Relaxed crystal structures

HfTaN3 (Pnma), relaxed in r2SCAN:
{"group": "Pnma", "cell": {"a": 5.712, "b": 3.074, "c": 12.029}, "sites": [["Hf", "4c", 0.1575, 0.25, 0.2033], ["Ta", "4c", 0.2548, 0.25, 0.9507], ["N", "4c", 0.0304, 0.25, 0.3986], ["N", "4c", 0.1432, 0.25, 0.7844], ["N", "4c", 0.3713, 0.25, 0.5629]]}
